Relaxed structures: Fm-3m Rb2TeCl6(111) on P63/mmc CaIn2P2(0001)

1 cell of Rb2TeCl6(111) on 3 of CaIn2P2(0001), with [10-1] along [1-100]; the film is strained by −2.5% and −2.5% in the plane and +1.8% along its normal. The learned potential PET-MAD placed the film on the substrate, for up to three pairs of terminations. DFT then relaxed up to 6 Å on each side of the interface, with the rest of the substrate held and the rest of the film rigid, and the same atoms of each slab alone.

The interface (9 Ca, 24 Cl, 18 In, 18 P, 8 Rb and 4 Te atoms), relaxed in r2SCAN+rVV10:
81
Lattice="0 6.9899 0 -6.0534 -3.4949 0 0 0 61.44" pbc="T T F"
In -4.036 -2.331 6.599
In -2.018 1.164 6.599
In 0 4.659 6.599
P -6.053 -1.163 7.856
P -2.017 -1.163 7.856
P -4.035 2.332 7.856
Ca -6.052 -3.492 9.583
Ca -4.034 0.003 9.583
Ca -2.016 3.498 9.583
P -4.036 -2.33 11.401
P -2.018 1.165 11.401
P 0 4.66 11.401
In -2.018 -1.165 12.578
In -4.036 2.33 12.578
In 0 2.33 12.578
In -2.018 -1.165 15.357
In -4.036 2.33 15.357
In 0 2.33 15.357
P -4.036 -2.33 16.534
P -2.018 1.165 16.534
P 0 4.66 16.534
Ca -4.036 0 18.323
Ca 0 0 18.323
Ca -2.018 3.495 18.323
P -2.018 -1.165 20.112
P -4.036 2.33 20.112
P 0 2.33 20.112
In -4.036 -2.33 21.289
In -2.018 1.165 21.289
In 0 4.66 21.289
In -4.036 -2.33 24.068
In -2.018 1.165 24.068
In 0 4.66 24.068
P -2.018 -1.165 25.245
P -4.036 2.33 25.245
P 0 2.33 25.245
Ca -4.049 -0.013 27.043
Ca -2 3.483 27.049
Ca 0.001 0.028 27.054
P -4.08 -2.296 28.845
P -6.043 1.108 28.791
P -1.975 1.197 28.848
In -4.051 2.33 29.801
In -1.998 5.819 29.793
In -6.038 -1.14 30.452
Cl -4.162 2.407 32.207
Cl -1.769 5.715 32.167
Cl -4.691 -1.155 34.011
Rb -1.812 1.402 34.152
Te -5.653 1.018 34.955
Cl -0.433 6.489 36.279
Cl -0.188 3.218 36.851
Cl -3.264 1.586 36.984
Rb -3.296 4.936 37.044
Cl -5.041 -2.017 39.831
Cl -1.996 -0.209 39.83
Rb -5.016 1.503 39.816
Cl -1.954 3.237 39.827
Te -2.996 4.997 41.322
Cl -4.041 -0.234 42.816
Rb -0.978 1.502 42.828
Cl -3.997 3.211 42.813
Cl -0.949 5.022 42.811
Cl -6.032 -0.209 45.792
Cl -3.023 1.478 45.793
Cl -5.989 3.237 45.789
Rb -2.998 4.998 45.778
Te -0.978 1.502 47.284
Cl -4.984 -1.967 48.773
Cl -1.979 -0.284 48.775
Rb -5.014 1.502 48.79
Cl -2.023 3.261 48.778
Rb -0.984 1.5 51.688
Cl -3.984 -0.253 51.759
Cl -4.016 3.273 51.765
Cl -0.998 4.976 51.766
Te -5.016 1.497 53.307
Rb -3.001 4.995 54.518
Cl -6.039 -0.316 54.745
Cl -0.025 6.777 54.75
Cl -2.942 1.522 54.754

The strained slab of Fm-3m Rb2TeCl6(111) alone (24 Cl, 8 Rb and 4 Te atoms), relaxed in r2SCAN+rVV10:
36
Lattice="0 6.9899 0 -6.0534 -3.4949 0 0 0 34.56" pbc="T T F"
Cl -3.903 -0.234 6.827
Cl -3.944 3.363 6.838
Cl -0.985 5.024 6.835
Rb -0.928 1.551 7.066
Te -4.961 1.55 8.277
Cl -5.963 -0.225 9.82
Cl -2.925 1.568 9.819
Cl -5.995 3.301 9.822
Rb -2.944 5.045 9.893
Cl -4.991 -1.967 12.809
Cl -1.946 -0.159 12.808
Rb -4.965 1.552 12.795
Cl -1.903 3.286 12.806
Te -2.945 5.046 14.3
Cl -3.991 -0.184 15.794
Rb -0.928 1.552 15.806
Cl -3.947 3.261 15.792
Cl -0.898 5.072 15.789
Cl -5.981 -0.159 18.77
Cl -2.973 1.528 18.771
Cl -5.939 3.286 18.768
Rb -2.947 5.047 18.757
Te -0.928 1.551 20.262
Cl -4.934 -1.918 21.751
Cl -1.929 -0.234 21.754
Rb -4.964 1.552 21.768
Cl -1.973 3.311 21.756
Cl -3.934 -0.203 24.738
Rb -0.933 1.55 24.667
Cl -3.966 3.323 24.744
Cl -0.948 5.025 24.744
Te -4.966 1.547 26.285
Rb -2.951 5.044 27.496
Cl -5.989 -0.266 27.723
Cl -2.892 1.572 27.733
Cl -6.027 3.332 27.728
